Computed properties of WRu4Al3 (I4/mmm)

The starting structure is a guess, made by putting other elements into another crystal's structure, and relaxing or resizing it with learned potentials.

The geometry is from r2SCAN (our DFT code, 500 eV cutoff) under symmetry constraints. Single-point runs followed with the hybrid HSE06 (our DFT code). Values from PBEsol (our DFT code) and the machine-learned potential MACE-MPA-0 follow a separate relaxation.

Computing times, on virtual CPUs of a shared Intel Xeon server
Method | k-points | One run
r2SCAN (our DFT code) | 9×9×9 | 76 s on 1 CPU
r2SCAN (VASP) | 9×9×9 | not given
PBEsol (our DFT code) | 9×9×9 | 47 s on 1 CPU
r2SCAN+SOC (our DFT code) | 9×9×9 | 82 s on 2 CPUs
HSE06 (our DFT code) | 9×9×9 | 78 s on 8 CPUs
HISS (our DFT code) | 9×9×9 | 1.8 min on 8 CPUs
MACE-MPA-0 | n/a | under 1 s on 1 CPU
PBEsol+DMFT (w2dynamics) | 8×8×8 | not given
One run is the wall time to compute the 8-atom cell from scratch, at fixed geometry with those k-points, plus any analysis of its bands, orbitals and charges, which differs between methods. DMFT's k-points and times are for primitive cells, which can have fewer atoms, and one run covers its bands and all the iterations of its loop.

HSE06 tends to make a metal's bands too wide and its moments too large, so a GGA is often nearer to measurement. The density of states is a broadened average over interpolated bands, and can be 20% or more from the value at the Fermi level itself.

Property | r2SCAN | HSE06 | PBEsol | MACE-MPA-0
Volume per atom (Å³) | 13.66 | n/a | 13.55 | 13.99
Bulk modulus (GPa) | n/a | n/a | 252 | 266
Density of states at E_F (states/eV per atom) | 0.30 | 0.21 | 0.34 | n/a
Shear modulus (GPa) | n/a | n/a | 131 | 136
Debye temperature from elasticity (K) | n/a | n/a | 497 | 509
Highest phonon at Γ (cm⁻¹) | n/a | n/a | 374 | 330

It has no band gap in r2SCAN, and the states at the Fermi level are mainly Ru d. It has none in HSE06 or HISS either. Dynamical mean-field theory (PBEsol+DMFT in w2dynamics; U = 4.7 eV and J = 0.62 eV on Ru d) describes the paramagnet at 600 K. Such results depend on U and J. The paramagnet is a Fermi liquid. It has a mass enhancement of 1.1 and no large unscreened d moment.

At 0 K, PBEsol finds no imaginary vibration at the zone centre.

The crystal is tetragonal (I4/mmm). Its primitive cell in JSON:
{"lattice_angstrom": [[-4.2625, 0.0, 0.0], [0.0, -4.2625, 0.0], [-2.1313, -2.1313, 6.0162]], "species": ["Al", "Al", "Al", "Ru", "Ru", "Ru", "Ru", "W"], "fractional": [[0.5, 0.5, 0.0], [0.7476, 0.7476, 0.5048], [0.2524, 0.2524, 0.4952], [0.8744, 0.3744, 0.2513], [0.1256, 0.6256, 0.7487], [0.3744, 0.8744, 0.2513], [0.6256, 0.1256, 0.7487], [0.0, 0.0, 0.0]]}